Relaxed structures from a DFT study of the aqueous equilibrium [Hg(H2O)6]²⁺ + C3H3N2⁻ ⇌ [Hg(C3H4N2)(OH)(H2O)2]⁺ + 3 H2O; ligand, in any protonation state: imidazole

They can include metastable forms and fragments. Learned potentials proposed many of the starting structures.

A dissolved species (3 C, 5 H, 1 Hg, 2 N and 1 O atoms, charge +1, singlet), relaxed in B3LYP-D4 in a continuum of water:
12
pbc="F F F"
Hg -0.686 -0.632 -2.014
C 1.295 0.376 1.564
C 1.268 -0.17 0.31
N -0.016 -0.006 -0.191
C -0.747 0.623 0.734
N 0.026 0.863 1.799
H 2.093 0.461 2.296
H 2.052 -0.659 -0.261
H -1.796 0.899 0.649
O -1.28 -1.184 -3.825
H -1.924 -1.904 -3.712
H -0.285 1.332 2.65

A dissolved species (3 C, 7 H, 1 Hg, 2 N and 2 O atoms, charge +1, singlet), relaxed in B3LYP-D4 in a continuum of water:
15
pbc="F F F"
Hg 0.079 1.386 1.224
C 0.601 -0.998 -0.649
C 0.089 -2.228 -0.959
N -1.015 -2.399 -0.152
C -1.17 -1.317 0.622
N -0.199 -0.445 0.339
H 1.465 -0.475 -1.049
H 0.408 -2.983 -1.672
H -1.962 -1.184 1.356
O 0.352 3.163 2.093
O 1.169 2.32 -1.095
H -1.624 -3.217 -0.138
H 0.102 3.078 3.027
H 0.625 2.012 -1.836
H 1.079 3.286 -1.111

A dissolved species (3 C, 5 H, 1 Hg, 2 N and 1 O atoms, charge +1, singlet), relaxed in B3LYP-D4 in a continuum of water:
12
pbc="F F F"
Hg 1.683 -0.928 1.112
C -1.01 1.084 -1.429
C 0.254 0.794 -0.994
N 0.141 -0.114 0.048
C -1.157 -0.368 0.241
N -1.867 0.345 -0.641
H -1.369 1.739 -2.218
H 1.217 1.159 -1.34
H -1.579 -1.038 0.987
O 3.19 -1.778 2.081
H 3.381 -1.23 2.862
H -2.885 0.336 -0.71

A dissolved species (3 C, 7 H, 1 Hg, 2 N and 2 O atoms, charge +1, singlet), relaxed in B3LYP-D4 in a continuum of water:
15
pbc="F F F"
Hg -0.291 0.812 -1.627
C 0.354 -2.647 0.714
C 0.238 -2.003 -0.488
N -0.02 -0.666 -0.227
C -0.061 -0.503 1.098
N 0.162 -1.686 1.683
H 0.552 -3.687 0.96
H 0.32 -2.388 -1.5
H -0.245 0.43 1.625
O -0.566 2.1 -3.129
O -0.319 2.725 0.349
H -0.428 2.989 -2.763
H 0.581 2.788 0.705
H 0.185 -1.84 2.691
H -0.463 3.577 -0.092

A dissolved species with 12 outer waters (3 C, 31 H, 1 Hg, 2 N and 14 O atoms, charge +1, singlet), relaxed in B3LYP-D4 in a continuum of water:
51
pbc="F F F"
Hg 0.415 -0.61 -0.872
C 1.904 -2.892 2.368
C 2.03 -2.341 1.12
N 0.84 -1.698 0.825
C 0.021 -1.853 1.87
N 0.641 -2.571 2.813
H 2.597 -3.476 2.967
H 2.865 -2.355 0.425
H -0.99 -1.46 1.949
O 0.157 0.394 -2.603
O -0.291 1.424 0.88
H 0.511 1.301 -2.426
H 0.579 1.462 1.344
H 0.223 -2.845 3.733
H -0.406 2.277 0.408
O -0.981 3.621 -0.701
H -1.853 3.178 -0.887
H -1.192 4.495 -0.34
O 3.086 1.394 -0.698
H 2.471 1.968 -1.214
H 3.973 1.739 -0.88
O 2.243 1.325 1.895
H 2.565 2.111 2.361
H 2.639 1.382 0.988
O -0.517 -3.315 5.211
H -0.045 -3.003 5.997
H -0.527 -4.3 5.285
O -2.237 -1.487 -0.859
H -2.511 -0.904 -0.117
H -2.468 -0.974 -1.662
O -2.776 0.445 1.076
H -3.184 0.408 1.953
H -1.854 0.783 1.206
O 1.529 3.145 -4.837
H 1.444 2.174 -5.005
H 0.791 3.549 -5.317
O 1.361 0.387 -5.021
H 0.739 0.046 -5.681
H 0.912 0.251 -4.146
O -3.252 2.199 -1.091
H -3.045 1.586 -1.836
H -3.227 1.623 -0.297
O -2.471 0.353 -2.991
H -2.713 0.301 -3.927
H -1.474 0.417 -2.954
O 1.246 2.878 -2.112
H 0.452 3.297 -1.708
H 1.295 3.143 -3.061
O -0.601 -6.063 5.24
H 0.263 -6.477 5.395
H -1.174 -6.432 5.931

A dissolved species with 12 outer waters (3 C, 29 H, 1 Hg, 2 N and 13 O atoms, charge +1, singlet), relaxed in B3LYP-D4 in a continuum of water:
48
pbc="F F F"
Hg 0.424 -0.502 0.741
C 1.79 -0.017 4.716
C 1.246 -0.775 3.712
N 1.144 0.03 2.589
C 1.617 1.24 2.908
N 2.012 1.235 4.184
H 2.033 -0.26 5.746
H 0.923 -1.812 3.709
H 1.676 2.099 2.244
O -0.176 -0.934 -1.129
H -0.717 -1.764 -1.096
H 2.416 2.075 4.657
O -3.951 -2.146 -2.287
H -3.497 -1.583 -2.966
H -4.484 -1.529 -1.763
O 1.729 4.991 3.032
H 1.956 5.925 2.911
H 1.753 4.597 2.125
O 2.951 3.68 5.089
H 2.579 4.202 4.333
H 3.912 3.782 5.022
O 1.533 -1.063 -3.175
H 1.695 -0.152 -3.463
H 0.948 -0.982 -2.371
O -1.754 -3.173 -1
H -1.368 -3.761 -1.694
H -2.59 -2.823 -1.396
O -0.379 -2.305 -4.629
H -0.129 -2.409 -5.56
H 0.383 -1.836 -4.194
O -2.56 -0.641 -4.112
H -2.211 0.048 -3.509
H -1.782 -1.205 -4.332
O -0.413 2.205 0.292
H -0.902 1.977 -0.532
H -1.097 2.398 0.952
O 1.717 3.921 0.499
H 0.954 3.306 0.369
H 2.504 3.395 0.292
O -1.713 1.082 -1.94
H -1.183 0.287 -1.641
H -2.586 0.965 -1.536
O -0.627 -4.573 -3.079
H -1.234 -5.197 -3.504
H -0.546 -3.819 -3.712
O -0.955 -2.744 1.618
H -1.322 -2.975 0.733
H -1.719 -2.46 2.142

A dissolved species with 12 outer waters (3 C, 33 H, 1 Hg, 2 N and 15 O atoms, charge +1, singlet), relaxed in B3LYP-D4 in a continuum of water:
54
pbc="F F F"
Hg -1.116 0.48 -0.812
C -1.189 -3.18 1.33
C -1.419 -2.438 0.2
N -1.093 -1.123 0.488
C -0.68 -1.073 1.756
N -0.734 -2.3 2.286
H -1.312 -4.241 1.529
H -1.785 -2.742 -0.776
H -0.334 -0.188 2.28
O -1.365 1.899 -2.234
O -0.903 2.346 1.221
H -1.004 2.736 -1.854
H -0.096 2.059 1.705
H -0.39 -2.518 3.242
H -1.692 2.001 1.705
O 1.593 0.485 -0.433
H 1.735 -0.409 -0.045
H 2.19 0.499 -1.215
O -3.202 1.318 2.299
H -2.995 0.518 2.804
H -3.659 0.991 1.483
O -4.414 0.447 0.002
H -4.33 1.085 -0.752
H -5.366 0.304 0.107
O -4.06 2.155 -2.117
H -3.07 2.128 -2.21
H -4.266 3.073 -1.884
O 2.265 -1.97 0.703
H 3.034 -2.091 0.087
H 1.679 -2.728 0.555
O -0.353 1.227 -4.612
H -1.117 1.03 -5.174
H -0.737 1.49 -3.729
O 2.361 -0.875 3.224
H 3.281 -0.839 3.527
H 2.395 -1.32 2.341
O 0.61 -2.379 4.738
H 1.327 -1.867 4.289
H 1.025 -3.209 5.016
O 1.385 -0.829 -4.332
H 0.915 -1.576 -3.931
H 0.702 -0.115 -4.435
O 1.629 1.644 2.077
H 1.748 1.351 1.144
H 1.84 0.837 2.594
O 3.25 0.071 -2.603
H 2.599 -0.251 -3.285
H 3.821 0.71 -3.055
O 4.259 -2.04 -1.136
H 5.14 -1.814 -0.8
H 3.99 -1.271 -1.696
O -0.426 4.085 -0.812
H -1.022 4.848 -0.8
H -0.644 3.569 0.002
